Relaxed surfaces of Na2Si2O5 (Pbcm)

Miller indices refer to the conventional cell with roughly a = 6.7 Å, b = 5.0 Å, c = 15.3 Å. A slab's termination, or an adsorbate's site, needn't be the most stable one. Unless it was free, the lattice is the bulk crystal's, which may come from another functional.

A (112) slab (24 Na, 60 O and 24 Si atoms), relaxed in r2SCAN with the first 44 atoms held:
108
Lattice="8.3378 0 0 -2.3727 17.223 0 0 0 26.6277" pbc="T T F"
O 7.699 4.253 11.413
Na 2.499 12.648 11.43
Si 6.599 5.387 11.462
O 0.466 13.759 11.475
Si 2.348 0.177 11.626
O 6.108 9.028 11.613
O 1.248 1.311 11.675
Na 4.076 10.139 11.658
O 6.117 1.068 12.138
O 5.238 4.784 12.168
Si 3.606 4.98 12.239
O 7.094 6.682 12.318
Na 0.917 9.789 12.326
Na 1.093 3.403 12.64
O 3.315 6.547 12.576
O 4.231 12.124 12.828
O -1.645 13.047 12.835
Si 6.599 8.123 12.896
Si -0.014 13.216 12.955
O 0.466 16.861 13.1
Na 8.031 0.657 13.32
Na 6.272 3.053 13.308
O 2.83 9.051 13.337
O 0.762 11.881 13.291
O 3.126 4.072 13.528
Si 3.606 7.716 13.673
Si 5.331 12.809 13.732
O 5.238 7.886 13.793
O -0.638 8.809 13.8
Na 4.872 0.307 13.987
O 0.277 14.385 14.052
Na 2.676 11.143 14.302
O 4.836 14.25 14.31
Si -0.014 15.953 14.388
O -0.152 2.641 14.49
O -1.645 16.148 14.46
O 4.717 2.399 14.953
Si 3.617 3.532 15.002
Na -0.483 10.794 14.97
O 5.822 11.904 15.015
O 3.126 7.173 15.153
Na 1.093 8.284 15.198
Si 5.331 15.545 15.166
O 4.231 16.679 15.215
Na 4.206 6.394 6.613
O 6.175 6.294 7.337
O 2.319 6.254 7.672
O 1.118 11.24 8.164
Na -0.905 12.073 8.312
Si 1.354 7.227 8.364
Si 6.642 6.777 8.737
O 1.667 8.72 8.672
Na 3.531 11.663 8.757
O -0.005 6.629 8.931
O 6.315 8.335 9.063
Si 1.22 10.224 9.358
O -1.179 13.924 9.372
O 1.298 15.055 9.387
O 5.734 1.874 9.631
Na 4.635 3.763 9.639
O 5.661 10.848 9.699
O 3.628 13.782 9.793
Si 2.831 15.111 9.773
Na 1.005 4.697 9.897
O 6.094 5.838 9.965
Si 6.527 9.577 10.102
O -0.199 9.882 10.16
Si -0.119 14.686 10.221
O 3.447 16.48 10.204
O 2.307 10.577 10.462
Na 7.776 2.01 10.573
Na 5.626 12.979 10.7
Si 5.338 0.833 10.752
O -0.621 16.091 10.841
O 3.723 0.654 10.91
O 2.88 4.501 10.925
O 2.242 3.056 15.718
O 0.713 16.432 15.703
O 4.213 4.841 15.786
Si 0.627 2.877 15.876
Na 6.305 7.954 15.927
Na 6.527 1.7 16.054
O 1.285 10.355 16.166
O 0.145 4.453 16.424
Si 3.711 6.246 16.407
O 3.791 11.051 16.467
Si 5.403 11.355 16.526
O 5.836 15.095 16.662
Na 2.588 16.235 16.731
O -0.035 7.15 16.835
Si 0.762 5.821 16.855
O 6.269 10.085 16.929
O 0.231 1.835 16.997
Na -1.043 17.169 16.989
O 2.295 5.878 17.241
O 4.771 7.008 17.255
Si 2.373 10.708 17.27
O 5.615 12.598 17.565
O 3.598 14.304 17.697
Na 0.061 9.27 17.87
Si 5.288 14.155 17.891
O 1.926 12.213 17.956
Na 4.497 8.859 18.316
Si 2.238 13.706 18.264
O 2.474 9.693 18.464
O 1.273 14.678 18.956
O 5.755 14.639 19.291
Na -0.614 14.539 20.014
